Relaxed structures: amorphous SiO2/HfO2 with an oxide layer of 50% Ba and 50% Ti

Each slab has the added oxide between SiO2 below and HfO2 above. Learned potentials melted, quenched and relaxed it. DFT then relaxed only its middle, for up to 12 steps.

A slab (Ba4Hf24O108Si24Ti4), relaxed in r2SCAN:
164
Lattice="10.5 0 0 0 10.5 0 0 0 30" pbc="T T F"
O 5.676 0.878 5.471
O 5.989 3.707 5.603
O 4.788 8.552 5.687
O 7.83 5.786 5.879
O 5.156 6.067 6.234
O -0.001 6.681 6.326
Si 5.198 10.013 6.29
Si 5.959 2.256 6.354
Si 6.423 5.077 6.38
O 2.629 6.923 6.366
Si 4.192 7.309 6.593
O 2.158 2.069 6.748
O 1.403 4.589 6.743
Si 8.938 6.659 6.734
O 8.448 8.192 6.727
O 8.978 0.225 6.962
O 7.445 2.252 6.977
O 3.774 10.405 6.96
Si 1.363 6.176 7.066
O 10.113 2.678 7.269
O 6.44 9.789 7.311
Si 1.163 3.161 7.429
Si 3.377 1.341 7.543
O 4.737 2.256 7.454
Si 8.029 9.513 7.519
Si 8.837 1.728 7.574
O 6.666 4.734 7.973
O 8.926 6.031 8.244
O 4.245 7.67 8.191
O 1.363 6.406 8.694
O 6.693 7.176 8.815
Si 7.486 5.762 8.928
O 2.813 1.052 9.041
O 1.645 3.34 8.985
O 8.263 9.516 9.13
O 8.643 1.626 9.181
Si 5.213 7.354 9.431
Si 2.328 2.291 9.975
Si 1.121 7.271 10.034
Si 8.271 0.347 10.09
O 10.034 7.815 10.184
O 7.975 5.082 10.365
O 4.621 6.218 10.429
O 2.078 8.482 10.359
O 5.457 8.645 10.427
O 3.577 3.115 10.581
O 6.834 0.735 10.759
O 1.239 6.027 11.137
O 1.383 1.738 11.201
O 9.39 10.344 11.172
Si 9.468 8.715 11.408
O 10.081 3.537 11.815
Si 8.768 4.597 11.754
O 7.873 8.379 11.821
Si 6.246 8.562 11.84
Si 4.354 6.301 12.072
Si 6.188 0.96 12.249
Si 3.878 3.279 12.154
O 4.842 1.927 12.396
Ba 2.634 9.646 12.413
Si 0.85 2.694 12.47
O 9.419 5.888 12.503
O 7.493 4.048 12.628
O 4.525 4.718 12.55
O 5.705 7.195 12.584
O 0.02 8.382 12.631
O 5.748 9.911 12.643
Ti 0.675 6.596 12.733
O 3.099 7.047 12.695
O 2.377 3.318 12.883
O 7.4 1.512 13.136
O 0.42 1.942 13.812
Si 7.401 2.968 13.905
O 1.096 6.052 14.383
Ba 7.796 6.745 14.368
O 8.719 3.39 14.712
O 6.075 2.907 14.831
Si 0.401 1.51 15.443
O 9.904 8.29 15.525
O 1.823 0.716 15.583
O 9.742 0.483 15.73
O 4.474 10.483 15.69
O 7.235 0.084 15.883
Ba 3.171 4.645 15.938
Ti 0.542 6.973 15.968
Hf 5.972 1.412 16.359
O 7.434 8.115 16.354
Ti 8.695 9.575 16.422
O 0.346 2.765 16.527
O 7.247 5.376 16.457
Hf 8.726 4.104 16.581
O 10.067 5.666 16.679
Ti 3.194 0.421 16.757
O 2.083 7.227 16.812
O 3.841 2.211 16.9
O 4.546 6.497 17.06
O 7.573 2.472 17.21
Hf 6.385 7 17.558
O 9.023 9.486 18.203
O 2.804 9.59 18.161
O 5.344 0.801 18.262
Hf 3.404 7.604 18.415
O 9.28 3.937 18.549
O 2.434 3.957 18.474
O 5.412 8.517 18.553
Hf 0.58 2.879 18.729
O 5.76 3.464 18.831
O 1.994 1.419 18.975
Hf 4.022 2.377 19.025
Hf 7.785 2.582 19.209
O 7.032 6.188 19.25
O 1.728 6.799 19.434
O 9.689 1.555 19.453
O 4.193 6.152 19.736
Ba 9.491 6.298 19.948
Hf 5.665 10.008 19.944
O 7.291 0.865 20.053
Hf 2.338 10.242 20.125
Hf 9.065 10.194 20.078
Hf 5.777 4.964 20.179
Hf 2.421 5.128 20.164
O 4.068 0.917 20.395
O 0.705 3.941 20.482
O 0.463 9.399 20.545
O 3.839 8.911 20.56
O 7.493 8.954 20.62
O 3.981 3.742 20.656
O 7.482 3.866 20.699
O 2.24 5.028 22.269
O 5.737 5.031 22.269
O 9.231 5.032 22.27
O 2.238 10.278 22.27
O 5.738 10.282 22.27
O 9.231 10.283 22.271
O 2.243 2.502 22.461
O 5.743 2.505 22.466
O 9.243 2.506 22.467
O 2.244 7.753 22.462
O 5.744 7.755 22.467
O 9.242 7.757 22.467
Hf 0.493 3.619 22.753
Hf 3.993 3.62 22.753
Hf 7.492 3.622 22.756
Hf 0.493 8.869 22.754
Hf 3.994 8.869 22.755
Hf 7.492 8.872 22.758
Hf 2.243 1.033 23.853
Hf 5.743 1.034 23.856
Hf 9.242 1.036 23.856
Hf 2.243 6.282 23.852
Hf 5.743 6.282 23.855
Hf 9.242 6.285 23.855
O 0.49 4.99 24.221
O 3.993 4.989 24.225
O 7.488 4.992 24.228
O 0.49 10.24 24.223
O 3.993 10.239 24.226
O 7.488 10.243 24.23
O 0.495 2.181 24.28
O 3.991 2.181 24.28
O 7.494 2.184 24.282
O 0.495 7.43 24.279
O 3.992 7.431 24.281
O 7.494 7.434 24.282

A slab (Ba4Hf24O108Si24Ti4), relaxed in r2SCAN:
164
Lattice="10.5 0 0 0 10.5 0 0 0 29" pbc="T T F"
O 8.543 4.627 5.134
O 1.223 1.496 5.165
O 0.797 4.043 5.158
O 10.306 6.548 5.156
O 3.434 2.932 5.449
O 5.775 4.204 5.395
O 0.224 9.252 5.494
Si 10.056 5 5.638
Si 1.808 2.898 5.774
Si 1.114 0.074 5.947
Si 7.151 4.893 5.958
O 6.842 6.506 5.99
O 2.092 7.518 5.986
Si 0.482 7.724 6.038
O 2.669 10.062 6
O 4.549 8.046 6.296
Si 4.738 3.371 6.352
Si 3.081 8.616 6.634
Si 5.918 7.465 6.927
O 5.706 2.26 7.122
O 0.391 0.531 7.315
O 10.038 4.964 7.27
O 1.788 3.089 7.412
O 7.397 4.171 7.405
O 6.677 8.809 7.409
O 8.363 1.619 7.5
O 4.088 4.281 7.548
O 0.072 7.45 7.614
Si 7.131 2.637 7.889
Si 9.507 0.617 8.122
O 5.611 6.534 8.22
O 2.691 8.867 8.199
O 8.942 9.605 8.227
Si 2.647 4.184 8.284
O 1.87 5.605 8.274
Si 0.286 5.98 8.294
Si 7.537 9.067 8.755
O 4.359 0.46 8.988
O 6.63 2.148 9.39
Si 3.13 9.94 9.439
O 7.801 7.542 9.467
O 9.859 1.057 9.647
O 10.014 5.954 9.716
Si 6.314 6.372 9.651
O 6.764 10.042 9.718
Si 5.741 0.821 9.825
O 2.819 3.73 9.808
O 1.829 0.261 9.977
O 6.943 5.032 10.058
Si 9.098 7.028 10.499
O 5.449 7.322 10.574
O 3.748 9.217 10.746
Si 0.525 0.856 10.773
O 9.971 8.309 10.872
O 5.46 0.857 11.377
Si 3.07 3.863 11.404
O 0.647 2.285 11.494
Si 4.729 8.299 11.645
O 4.184 4.953 11.775
O 8.359 6.533 11.829
O 3.596 2.452 11.944
O 0.108 10.425 12.05
O 1.775 4.368 12.247
Ba 7.588 3.971 12.299
Si 10.052 8.921 12.421
O 3.684 7.438 12.533
O 5.94 8.76 12.621
Si 4.785 1.597 12.674
Si 0.799 3.19 12.88
Si 4.335 6.012 12.992
O 8.547 8.907 13.045
O 5.93 6.153 13.057
Ti 7.306 7.477 13.106
O 5.993 2.383 13.373
O 9.972 3.862 13.442
O 0.56 8.239 13.432
O 4.126 0.607 13.766
O 1.704 2.376 13.99
O 3.671 5.733 14.44
O 7.794 6.388 14.578
Ba 1.911 10.173 14.569
Ba 0.224 6.22 15.058
Ba 6.208 0.638 15.364
Ti 2.942 2.945 15.37
O 4.791 2.909 15.926
Ti 4.042 6.873 15.929
O 5.523 8.019 15.922
O 2.441 7.931 15.978
O 2.013 4.288 16.071
Ti 7.078 6.711 16.241
O 8.522 7.969 16.23
O 5.381 5.61 16.575
O 2.47 1.845 16.672
O 7.211 2.348 17.589
Hf 5.534 3.701 17.568
O 7.536 4.985 17.572
O 0.221 7.326 17.74
O 0.22 9.832 17.75
O 10.439 2.14 17.774
O 0.004 4.662 17.816
O 3.765 7.176 17.843
O 3.666 9.8 17.84
O 6.945 10.007 17.778
Hf 1.666 3.374 17.935
O 7.062 7.497 18.049
Hf 1.925 8.465 18.05
O 3.612 4.197 18.142
Hf 9.028 8.533 18.068
Hf 8.882 3.358 18.228
Hf 5.361 8.594 18.299
O 5.147 1.86 18.922
Hf 7.01 0.859 19.234
Hf 0.093 0.699 19.271
Hf 3.565 0.678 19.344
O 1.93 1.832 19.352
Hf 3.684 5.796 19.388
Hf 0.182 5.989 19.353
Hf 7.159 6.011 19.431
O 1.968 7.064 19.53
O 8.779 1.876 19.613
O 8.966 7.117 19.566
O 5.589 4.599 19.663
O 5.339 7.139 19.747
O 8.878 9.875 19.702
O 1.771 4.561 19.783
O 8.833 4.588 19.848
O 1.854 9.792 19.766
O 5.373 9.923 19.846
O 0.119 0.484 21.458
O 3.626 0.48 21.453
O 7.131 0.48 21.453
O 0.129 5.736 21.467
O 3.635 5.735 21.458
O 7.13 5.733 21.462
O 3.63 3.207 21.644
O 0.126 3.21 21.656
O 7.129 3.206 21.653
O 0.124 8.455 21.659
O 3.625 8.455 21.652
O 7.129 8.453 21.654
Hf 1.88 4.326 21.942
Hf 5.379 4.324 21.941
Hf 8.877 4.325 21.948
Hf 1.875 9.572 21.941
Hf 5.378 9.569 21.935
Hf 8.875 9.573 21.942
Hf 0.125 1.737 23.042
Hf 3.627 1.737 23.035
Hf 7.126 1.733 23.039
Hf 3.628 6.986 23.045
Hf 7.127 6.985 23.049
Hf 0.126 6.989 23.052
O 1.875 0.445 23.409
O 5.378 0.441 23.404
O 8.873 0.442 23.415
O 1.885 5.694 23.417
O 5.378 5.691 23.418
O 8.876 5.693 23.424
O 1.88 2.885 23.464
O 5.374 2.883 23.465
O 8.875 2.884 23.472
O 1.876 8.137 23.472
O 5.377 8.135 23.468
O 8.875 8.136 23.476

A slab (Ba4Hf24O108Si24Ti4), relaxed in r2SCAN:
164
Lattice="10.5 0 0 0 10.5 0 0 0 29" pbc="T T F"
O 4.267 8.167 5.143
O 5.078 5.465 5.197
O 4.216 2.88 5.271
O 3.462 0.288 5.386
O 9.48 2.924 5.583
O 6.843 3.628 5.635
O 1.594 2.156 5.665
Si 5.203 6.975 5.822
O 1.657 8.867 5.782
Si 3.172 1.799 5.942
Si 5.261 3.991 5.896
O 6.788 7.422 5.925
Si 3.259 9.254 5.893
O 10.28 0.239 6.018
O 8.656 5.58 6.106
Si 0.085 1.847 6.214
Si 8.335 3.964 6.21
O 9.494 8.159 6.154
Si 0.212 9.227 6.505
Si 8.275 7.118 6.586
O 4.516 6.729 7.262
O 4.916 3.97 7.509
O 3.715 9.208 7.464
O 3.427 1.845 7.553
O 0.013 2.103 7.816
O 8.313 3.641 7.79
O 0.502 9.185 8.124
O 8.092 7.309 8.206
Si 3.869 7.798 8.261
Si 4.4 2.756 8.482
Si 9.313 2.744 8.684
O 2.362 7.375 8.689
O 5.733 1.923 8.877
Si 1.108 8.233 9.258
O 10.465 7.117 9.405
O 8.34 1.751 9.533
O 4.851 8.014 9.526
O 10.194 3.771 9.575
Si 8.882 7.089 9.607
O 3.515 3.167 9.798
Si 6.802 2.029 10.116
O 8.749 5.726 10.524
O 8.377 8.291 10.523
O 1.455 9.062 10.613
Si 10.04 4.73 10.834
O 6.695 3.413 10.854
O 6.291 0.782 11.089
Si 4.748 7.982 11.127
O 0.96 5.472 11.179
Si 3.098 2.985 11.366
O 3.861 9.301 11.619
O 1.517 2.697 11.652
O 4.15 6.619 11.663
O 6.159 8.301 11.844
O 3.883 1.739 12.034
Si 7.775 8.538 11.983
O 9.671 3.796 12.112
Si 2.199 9.127 12.086
O 3.473 4.317 12.194
Ti 5.005 0.387 12.267
Ti 2.358 5.844 12.262
Ba 6.521 5.154 12.417
O 8.112 10.032 12.357
O 10.202 1.105 12.557
Si 0.209 2.623 12.611
O 2.061 7.643 12.716
O 8.262 7.52 13.132
O 2.035 10.185 13.22
Si 8.982 0.411 13.384
O 8.062 1.75 13.613
O 1.666 5.417 13.938
O 5.408 0.278 13.981
O 0.428 2.997 14.198
O 5.909 3.337 14.276
O 9.428 9.927 14.58
Si 7.255 2.524 14.764
Si 1.29 4.197 14.942
Hf 8.537 7.985 15.078
O 2.64 3.354 15.219
O 8.21 3.747 15.307
Ba 2.409 0.709 15.496
O 7.542 6.25 15.544
Ba 2.45 7.571 15.519
Hf 4.516 3.808 15.701
O 7.057 9.133 15.725
O 10.192 7.11 15.761
Ti 5.907 10.469 15.861
O 7.126 1.502 15.972
O 4.132 5.728 16.07
O 4.563 1.911 16.327
O 0.615 4.715 16.308
Si 7.618 4.879 16.349
O 4.383 9.47 16.256
O 6.178 4.401 16.971
Ba 9.778 2.191 17.175
Ti 10.28 6.196 17.423
O 8.642 4.768 17.642
O 0.819 0.113 17.705
O 0.863 7.702 17.836
O 5.926 0.295 17.921
O 8.634 0.136 17.997
O 3.73 3.872 17.995
O 3.417 7.463 18.005
O 5.956 7.46 17.988
O 8.839 7.483 17.969
Hf 4.722 5.843 18.102
O 3.406 0.386 18.232
Hf 4.664 1.981 18.341
Hf 4.73 9.119 18.371
Hf 10.003 9.214 18.43
O 0.998 5.511 18.924
O 1.084 2.395 19.125
O 6.326 2.391 19.338
Hf 1.897 0.532 19.482
Hf 7.392 0.451 19.473
Hf 2.224 3.967 19.505
O 6.224 5.491 19.489
Hf 7.389 7.384 19.493
Hf 2.08 7.456 19.523
Hf 7.661 4.042 19.579
O 6.245 9.186 19.776
O 8.721 2.258 19.937
O 3.442 5.749 19.928
O 0.901 9.224 19.895
O 3.463 2.219 20.024
O 3.446 9.059 19.992
O 8.719 9.142 20.03
O 8.704 5.737 20.071
O 2.283 0.456 21.635
O 7.533 0.453 21.636
O 2.283 3.953 21.637
O 7.531 3.955 21.637
O 2.283 7.455 21.634
O 7.534 7.45 21.634
O 4.811 0.455 21.836
O 10.063 0.451 21.835
O 10.061 3.949 21.836
O 4.811 3.957 21.835
O 4.812 7.455 21.833
O 10.062 7.452 21.833
Hf 3.701 2.206 22.12
Hf 8.95 2.2 22.121
Hf 3.7 5.706 22.12
Hf 8.951 5.701 22.12
Hf 3.701 9.204 22.12
Hf 8.951 9.203 22.12
Hf 1.039 0.45 23.223
Hf 6.286 0.453 23.222
Hf 1.037 3.949 23.223
Hf 6.286 3.955 23.223
Hf 1.036 7.451 23.221
Hf 6.288 7.453 23.221
O 2.334 2.202 23.593
O 5.141 2.207 23.648
O 7.581 2.202 23.592
O 10.393 2.2 23.648
O 2.335 5.704 23.594
O 5.144 5.707 23.647
O 7.585 5.706 23.594
O 10.394 5.701 23.645
O 2.334 9.202 23.593
O 5.143 9.203 23.647
O 7.583 9.206 23.591
O 10.393 9.201 23.647

A slab (Ba4Hf24O108Si24Ti4), relaxed in r2SCAN:
164
Lattice="10.5 0 0 0 10.5 0 0 0 29" pbc="T T F"
O 6.141 0.869 5.124
O 4.824 8.987 5.245
O 5.346 5.989 5.302
O 8.602 1.873 5.411
O 6.362 3.542 5.35
O 3.577 0.885 5.744
Si 7.016 2.098 5.751
Si 4.957 0.007 5.852
O 0.947 1.643 5.885
O 10.083 3.88 5.874
O 9.335 6.486 5.935
Si 5.143 7.518 5.912
O 1.465 5.712 5.978
Si 9.977 2.309 6.22
Si 5.979 4.816 6.28
Si 10.425 5.354 6.43
O 6.708 7.78 6.392
O 1.809 9.721 6.536
Si 2.174 0.802 6.565
Si 7.979 6.825 6.81
O 3.753 7.246 6.775
O 7.331 5.355 6.999
Si 2.366 6.455 7.129
O 6.782 2.084 7.363
O 5.356 10.391 7.449
O 5.014 4.557 7.561
O 1.222 7.476 7.674
O 9.706 1.882 7.766
Si 1.21 9.049 7.884
O 10.347 5.186 8.045
O 8.545 7.534 8.13
Si 6.513 0.741 8.22
O 2.41 1.189 8.161
O 10.334 9.829 8.159
O 7.905 10.429 8.239
O 2.702 5.34 8.256
Si 9.359 0.531 8.6
Si 4.13 4.897 8.877
O 1.954 9.42 9.289
Si 3.029 0.123 9.386
O 3.675 3.403 9.382
Si 9.952 5.415 9.625
O 4.304 9.587 9.598
Si 8.215 7.749 9.707
O 6.181 0.726 9.815
O 6.737 8.448 9.99
O 4.775 5.631 10.148
O 8.536 6.162 10.102
O 9.486 0.874 10.162
O 0.7 6.217 10.348
O 9.799 3.977 10.361
Si 5.724 9.711 10.365
O 9.312 8.579 10.527
O 3.244 1.144 10.627
Si 3.126 2.755 10.748
O 1.59 2.992 11.141
Ti 9.728 10.095 11.512
Si 0.141 3.49 11.682
Si 4.348 5.199 11.699
O 4.116 3.542 11.818
O 2.881 5.883 11.936
Si 1.27 6.107 11.863
O 5.532 9.76 11.945
O 0.507 4.855 12.547
O 9.769 2.535 12.588
O 0.822 10.005 12.595
Ba 7.148 3.368 12.659
O 8.562 10.082 12.715
O 5.414 5.628 12.764
O 1.043 7.397 12.786
Si 5.295 10.192 13.496
Si 1.056 8.786 13.631
O 3.87 0.44 13.809
O 6.438 0.814 13.876
Ba 7.695 7.682 14.072
O 5.308 8.865 14.422
O 7.732 5.11 14.529
O 2.386 8.873 14.556
Ba 10.342 1.213 14.665
Ba 3.679 6.618 14.712
O 10.309 8.746 14.682
O 6.433 3.08 15.261
Ti 3.388 10.281 15.47
Ti 6.65 1.32 15.667
Si 6.866 4.59 15.76
O 8.312 0.647 16.006
O 2.001 0.735 15.979
O 5.537 5.5 16.072
O 5.061 0.559 16.18
O 1.359 6.6 16.161
O 8.97 6.936 16.274
Ti 0.014 7.794 16.347
O 7.502 4.39 17.27
O 10.432 9.553 17.535
O 3.413 9.71 17.608
O 6.835 1.766 17.79
O 3.374 4.544 17.809
O 10.484 4.569 17.817
O 3.524 7.049 17.788
O 10.427 1.671 17.852
O 6.89 9.749 17.925
Hf 8.648 0.436 18.064
Hf 1.71 0.549 18.1
O 3.433 1.719 18.07
Hf 1.714 5.725 18.144
Hf 5.098 5.807 18.084
Hf 8.776 5.823 18.144
O 6.904 6.862 18.052
O 0.013 7.055 18.184
Hf 5.144 0.447 18.272
Hf 10.444 3.151 19.334
Hf 7.012 3.091 19.359
Hf 3.439 3.19 19.39
O 5.347 4.259 19.357
Hf 3.422 8.361 19.352
Hf 6.918 8.351 19.406
Hf 10.446 8.514 19.5
O 1.695 9.58 19.54
O 1.677 4.266 19.646
O 8.645 4.294 19.579
O 8.737 9.559 19.581
O 5.097 9.501 19.672
O 8.648 1.733 19.758
O 1.628 1.77 19.819
O 1.823 6.992 19.839
O 5.117 7.001 19.847
O 5.264 1.774 19.875
O 8.687 7.043 19.866
O 3.438 2.915 21.513
O 6.946 2.912 21.512
O 10.444 2.912 21.515
O 3.438 8.164 21.51
O 6.946 8.162 21.507
O 10.443 8.162 21.51
O 3.446 0.389 21.704
O 6.947 0.387 21.705
O 10.447 0.386 21.704
O 3.446 5.638 21.704
O 6.948 5.636 21.699
O 10.449 5.634 21.706
Hf 1.696 1.506 21.997
Hf 5.197 1.504 21.996
Hf 8.698 1.504 21.997
Hf 1.696 6.755 21.996
Hf 5.198 6.754 21.991
Hf 8.699 6.753 21.992
Hf 3.446 4.171 23.096
Hf 6.948 4.17 23.092
Hf 10.447 4.169 23.099
Hf 3.445 9.421 23.094
Hf 6.947 9.416 23.093
Hf 10.446 9.417 23.094
O 1.697 0.07 23.523
O 5.196 0.068 23.522
O 8.697 0.067 23.524
O 1.695 2.879 23.469
O 5.196 2.879 23.464
O 8.697 2.877 23.467
O 1.699 5.321 23.526
O 5.199 5.32 23.519
O 8.696 5.319 23.521
O 1.694 8.128 23.465
O 5.196 8.128 23.459
O 8.696 8.125 23.462

A slab (Ba4Hf24O108Si24Ti4), relaxed in r2SCAN:
164
Lattice="10.5 0 0 0 10.5 0 0 0 29" pbc="T T F"
O 1.266 4.502 5.068
O 9.204 5.132 5.245
O 0.423 7.21 5.177
O 2.024 1.841 5.394
O 6.231 4.824 5.433
O 7.524 7.031 5.502
O 1.295 9.807 5.462
Si 0.225 5.643 5.633
O 9.134 9.117 5.617
O 6.347 9.361 5.583
O 3.734 3.728 5.777
Si 7.704 5.474 5.84
Si 2.143 3.384 5.897
Si 0.193 8.676 5.902
O 3.873 10.435 5.986
Si 2.305 0.413 6.127
Si 7.675 8.526 6.064
Si 4.957 4.532 6.462
Si 5.14 9.681 6.659
O 4.251 5.845 7.1
O 0.579 5.734 7.227
O 1.551 3.405 7.439
O 7.866 5.01 7.388
O 4.654 8.32 7.398
O 0.396 8.59 7.494
O 2.048 0.667 7.711
O 5.615 3.677 7.679
O 7.579 8.41 7.689
O 5.914 10.472 7.86
O 7.849 2.363 8.128
Si 7.139 3.821 8.208
Si 4.088 7.032 8.188
Si 1.022 4.642 8.351
O 2.556 7.418 8.538
Si 7.001 9.549 8.683
Si 1.189 8.236 8.842
O 8.237 0.029 9.123
Si 2.196 0.448 9.277
O 2.364 4.763 9.296
O 5.025 6.587 9.447
O 10.35 4.726 9.491
Si 8.029 1.574 9.564
O 6.719 4.454 9.683
O 1.499 9.555 9.696
O 0.287 7.3 9.755
O 3.719 0.379 9.852
O 1.426 1.642 10.034
O 6.45 8.919 10.059
O 9.266 2.245 10.373
Si 5.587 5.385 10.419
O 6.759 1.758 10.519
Si 10.43 5.954 10.601
Si 2.562 4.704 10.906
O 4.169 4.877 11.11
O 8.986 6.499 11.132
O 1.417 5.796 11.45
Si 4.013 0.386 11.461
Si 1.614 1.855 11.629
Si 6.347 9.227 11.642
O 2.233 3.34 11.744
O 6.445 5.813 11.723
Si 9.398 2.752 11.909
O 4.724 9.467 11.916
O 4.89 1.61 11.963
O 7.118 0.002 12.23
O 2.535 0.604 12.158
Si 6.551 1.56 12.223
O 9.844 4.278 12.163
Si 7.776 6.598 12.211
O 0.173 1.733 12.398
O 7.089 8.067 12.479
O 7.914 2.569 12.598
O 8.438 6.255 13.618
Ba 1.873 7.915 13.818
O 6.257 1.667 13.923
Ti 9.646 4.821 14.085
O 9.646 2.856 14.403
O 0.61 5.581 14.582
Ti 0.401 1.462 14.664
O 2.037 2.001 14.657
O 0.185 9.998 14.712
Ti 7.5 2.746 14.821
O 8.31 4.54 15.407
O 3.558 6.684 15.426
Ba 7.192 8.673 15.632
O 6.03 3.635 15.667
Ba 2.73 4.394 15.668
O 3.828 9.416 15.723
Ba 4.48 1.222 15.922
O 7.812 1.625 16.15
O 1.292 8.094 16.364
O 0.097 1.294 16.455
Ti 0.144 9.66 16.543
Hf 3.319 7.957 16.849
Hf 7.031 4.89 16.901
O 9.446 8.303 16.974
O 6.534 6.794 17.196
O 6.435 10.297 17.541
O 1.81 5.54 17.68
O 1.547 10.263 17.828
O 9.164 5.593 17.888
Hf 0.334 6.907 17.96
O 9.224 0.045 18.093
Hf 7.642 1.457 18.148
O 5.213 4.871 18.106
O 1.661 3.02 18.318
Hf 0.468 1.52 18.417
O 7.374 3.542 18.367
O 4.677 8.35 18.479
O 2.215 7.74 18.704
O 5.688 1.719 18.893
O 9.394 2.535 19.113
Hf 5.703 6.729 19.088
Hf 5.591 10.01 19.349
Hf 2.266 4.597 19.444
Hf 8.985 4.47 19.499
Hf 5.423 3.586 19.648
O 10.46 8.165 19.564
O 7.051 8.306 19.594
Hf 8.82 9.263 19.616
Hf 1.94 9.408 19.635
O 3.618 3.171 19.897
O 0.338 5.358 19.969
O 7.19 5.471 20.045
O 3.691 10.458 19.978
O 0.407 0.306 20.106
O 7.453 0.36 20.057
O 3.963 5.82 20.053
O 2.053 4.34 21.687
O 5.557 4.332 21.69
O 9.053 4.335 21.687
O 2.048 9.586 21.686
O 5.555 9.583 21.692
O 9.045 9.586 21.69
O 2.054 1.611 21.888
O 5.554 1.607 21.895
O 9.052 1.611 21.891
O 2.052 6.863 21.872
O 5.551 6.857 21.88
O 9.049 6.86 21.877
Hf 0.301 0.496 22.176
Hf 3.801 0.496 22.182
Hf 7.303 0.494 22.183
Hf 0.3 5.745 22.165
Hf 3.799 5.743 22.17
Hf 7.301 5.741 22.17
Hf 2.054 3.082 23.273
Hf 5.555 3.079 23.277
Hf 9.055 3.082 23.275
Hf 2.05 8.327 23.266
Hf 5.552 8.324 23.27
Hf 9.05 8.325 23.269
O 0.303 4.371 23.638
O 3.801 4.37 23.642
O 7.306 4.369 23.645
O 0.296 9.616 23.641
O 3.796 9.614 23.645
O 0.305 1.93 23.704
O 3.803 1.93 23.709
O 7.305 1.928 23.711
O 0.301 7.175 23.692
O 3.798 7.175 23.696
O 7.3 7.173 23.697
O 7.299 9.613 23.65

A slab (Ba4Hf24O108Si24Ti4), relaxed in r2SCAN:
164
Lattice="10.5 0 0 0 10.5 0 0 0 29" pbc="T T F"
O 4.432 2.27 5.035
O 1.666 3.479 5.152
O 6.175 0.134 5.321
O 9.395 3.806 5.38
O 7.003 2.709 5.453
O 8.606 9.774 5.704
Si 5.783 1.675 5.763
Si 3.135 2.977 5.768
O 7.207 5.324 5.995
O 6.801 7.912 5.977
O 0.163 8.031 6.027
Si 0.353 3.848 6.104
Si 7.929 3.869 6.106
Si 7.053 9.508 6.147
O 0.58 0.2 6.261
O 3.737 4.37 6.333
Si 10.016 9.482 6.444
O 2.503 6.864 6.48
O 0.433 5.36 6.72
O 2.725 1.775 6.774
Si 6.63 6.561 6.882
Si 0.928 6.899 6.933
Si 3.577 5.791 7.079
O 5.041 6.431 7.171
Si 1.262 1.297 7.264
O 0.365 2.667 7.25
O 5.627 1.62 7.397
O 8.175 3.65 7.693
O 6.676 9.743 7.72
O 9.646 9.429 8.012
O 7.392 6.573 8.327
Si 6.426 0.661 8.455
O 2.892 5.455 8.511
O 0.65 7.372 8.489
O 1.536 0.612 8.692
O 7.923 1.244 8.717
Si 7.81 2.935 9.062
O 6.278 3.384 9.413
Si 9.592 9.108 9.645
O 5.481 0.401 9.784
Si 7.333 7.22 9.828
O 8.053 8.747 9.95
Si 1.224 7.534 9.983
O 2.127 8.879 9.96
Si 2.865 5.111 10.088
Si 1.554 10.403 10.101
O 5.866 7.356 10.318
O 8.649 3.411 10.363
O 10.415 10.365 10.426
O 1.911 3.905 10.541
O 4.142 2.431 10.555
O 4.397 4.945 10.615
O 8.281 6.117 10.555
O 10.309 7.935 10.601
Si 5.253 3.574 10.656
O 2.207 6.488 10.707
O 2.765 0.436 11.032
Si 4.365 0.9 10.963
Si 8.802 4.809 11.295
O 10.347 4.889 11.648
Ba 4.395 8.196 11.867
O 6.069 3.238 11.998
Si 1.14 3.958 12.021
O 5.01 0.426 12.342
Ba 7.718 0.644 12.331
O 0.618 2.444 12.469
O 7.977 4.743 12.681
O 7.18 8.735 13.053
O 1.996 4.623 13.156
Si 6.765 3.89 13.338
O 9.916 8.028 13.724
Ti 0.9 1.633 14.117
O 7.414 2.629 14.127
O 5.614 4.727 14.092
O 4.793 7.509 14.263
O 0.824 10.251 14.337
O 2.051 7.783 14.366
Ti 8.187 8.51 14.409
Si 0.64 8.622 14.581
O 2.389 2.118 14.807
O 8.442 10.247 14.903
Si 3.5 7.752 15.186
Ba 4.646 0.841 15.313
O 10.027 2.088 15.334
O 7.777 4.969 15.49
Hf 5.913 6.117 15.525
Ba 1.784 4.687 15.593
O 7.14 7.703 15.822
Ti 8.182 3.333 15.911
O 0.078 8.63 16.111
O 3.717 6.453 16.194
O 3.527 9.011 16.161
Hf 9.825 0.182 16.386
O 6.616 2.781 16.614
O 9.228 3.811 17.529
O 5.978 5.95 17.516
O 0.895 0.938 17.588
O 8.777 9.217 17.675
O 5.216 0.671 17.821
O 8.844 1.278 17.77
O 1.505 6.437 17.799
O 8.836 6.575 17.927
O 1.552 3.592 18.023
Hf 3.241 7.803 18.04
O 1.669 8.989 18
Hf 7.155 7.791 18.05
Hf 10.453 7.885 18.211
O 5.2 8.342 18.168
Ti 0.002 2.599 18.347
Hf 6.042 2.409 18.453
O 4.534 3.642 18.698
Hf 8.728 5.088 19.312
Hf 5.364 5.28 19.345
Hf 1.726 0.004 19.371
O 7.041 3.99 19.386
Hf 1.549 5.12 19.354
Hf 8.669 10.48 19.399
O 7.068 9.222 19.541
Hf 5.101 10.045 19.46
O 3.462 6.215 19.59
O 3.35 9.047 19.689
O 10.355 9.278 19.673
O 10.358 3.933 19.773
O 0.008 6.481 19.84
O 7.039 6.54 19.819
O 3.419 1.079 19.856
O 6.93 1.24 19.872
O 10.481 1.345 19.869
O 1.712 0.067 21.498
O 5.214 0.071 21.498
O 8.72 0.066 21.499
O 1.711 5.316 21.499
O 5.21 5.319 21.497
O 8.72 5.318 21.499
O 1.712 2.595 21.694
O 5.209 2.598 21.691
O 8.709 2.595 21.696
O 1.708 7.845 21.698
O 5.208 7.846 21.695
O 8.706 7.844 21.697
Hf 3.46 1.483 21.982
Hf 6.958 1.485 21.983
Hf 10.46 1.482 21.982
Hf 3.458 6.734 21.983
Hf 6.957 6.733 21.985
Hf 10.458 6.732 21.985
Hf 1.712 4.068 23.083
Hf 5.209 4.069 23.082
Hf 8.712 4.069 23.083
Hf 1.709 9.319 23.084
Hf 5.209 9.32 23.083
Hf 8.71 9.318 23.084
O 3.459 0.114 23.454
O 6.961 0.113 23.453
O 10.461 0.112 23.456
O 3.461 2.923 23.508
O 6.957 2.924 23.507
O 10.461 2.922 23.506
O 3.459 5.364 23.456
O 6.96 5.363 23.454
O 10.462 5.363 23.458
O 3.46 8.174 23.509
O 6.955 8.172 23.511
O 10.457 8.172 23.508
